Relaxed structures: In0.3125Ga0.6875Sb/In0.375Al0.625As0.5Sb0.5 on In0.25Al0.75Sb(001)

Each layer is strained to the substrate's lattice, and an alloy is one quasirandom cell.

A superlattice of the two layers (Al13As12Ga15In20Sb36), relaxed in r2SCAN:
96
Lattice="8.8459 0 0 0 8.8459 0 0 0 36.1957" pbc="T T T"
In 0.047 4.481 0.849
Ga 4.358 4.571 0.833
In 4.387 8.74 0.811
In 0.024 8.801 0.938
Sb 6.534 4.566 2.355
Sb 2.296 4.458 2.521
Sb 6.595 8.734 2.494
Sb 2.242 8.845 2.608
Ga 2.247 2.244 4.036
In 6.594 2.261 3.956
Ga 6.611 6.609 4.015
Ga 2.225 6.63 4.067
Sb 4.443 6.63 5.536
Sb 8.816 6.624 5.503
Sb 0.064 2.23 5.553
Sb 4.353 2.223 5.621
Ga 8.832 4.446 7.023
Ga 4.426 4.454 7.048
Ga 4.429 8.82 7.041
Ga 8.829 8.828 7.023
Sb 6.63 4.422 8.536
Sb 2.204 4.512 8.472
Sb 2.215 8.752 8.493
Sb 6.618 0.006 8.56
Ga 2.229 6.613 10.036
Ga 6.613 6.619 10.045
In 2.225 2.223 10.061
Ga 6.607 2.231 10.055
Sb 0.012 6.615 11.473
Sb 8.745 2.224 11.586
Sb 4.407 6.558 11.568
Sb 4.51 2.294 11.672
Ga 4.431 4.456 13.199
In 8.843 4.458 13.237
In 0.013 8.805 13.178
In 4.413 8.818 13.234
Sb 2.318 4.414 14.819
Sb 6.53 4.511 14.8
Sb 2.185 0.008 14.918
Sb 6.663 8.741 14.853
Ga 2.232 6.607 16.343
Ga 2.228 2.237 16.381
In 6.639 2.207 16.402
Ga 6.614 6.62 16.373
Sb 0.001 6.512 17.815
Sb 4.42 6.716 17.844
Sb 4.328 2.098 17.965
Sb 0.11 2.31 17.982
In 4.457 4.445 19.446
Al 8.794 4.476 19.518
In 0.051 8.771 19.473
Al 4.395 8.788 19.507
As 6.705 4.447 20.846
As 6.53 8.817 20.774
As 2.345 8.691 20.924
Sb 2.147 4.539 21.046
In 6.607 2.186 22.24
In 6.561 6.661 22.334
In 2.255 2.055 22.389
Al 2.35 6.778 22.499
Sb 8.802 2.069 23.943
As 4.399 6.683 23.929
Sb 0.061 6.773 23.888
Sb 4.479 2.201 24.043
Al 4.428 4.587 25.302
In 0.012 4.433 25.418
Al 4.528 8.716 25.41
Al 8.707 8.824 25.535
Sb 2.222 8.811 26.845
Sb 6.508 4.452 26.939
As 6.59 8.788 26.858
Sb 2.353 4.453 26.951
Al 6.498 2.055 28.224
Al 2.363 2.17 28.329
Al 6.607 6.76 28.318
Al 2.229 6.669 28.42
Sb 8.824 2.261 29.616
As 8.804 6.602 29.589
As 4.455 6.786 29.62
As 4.459 2.046 29.66
In 4.522 4.436 30.914
Al 8.726 4.567 31
Al 4.438 8.81 31.065
In 0.017 8.74 31.169
Sb 2.151 4.537 32.414
As 6.699 4.475 32.401
As 2.384 8.724 32.493
As 6.496 8.819 32.452
In 6.607 2.238 33.834
In 2.25 2.139 33.886
In 6.505 6.63 33.96
Al 2.373 6.712 33.952
Sb 0.114 6.685 35.353
Sb 8.838 2.179 35.489
As 4.314 6.549 35.491
Sb 4.435 2.333 35.588
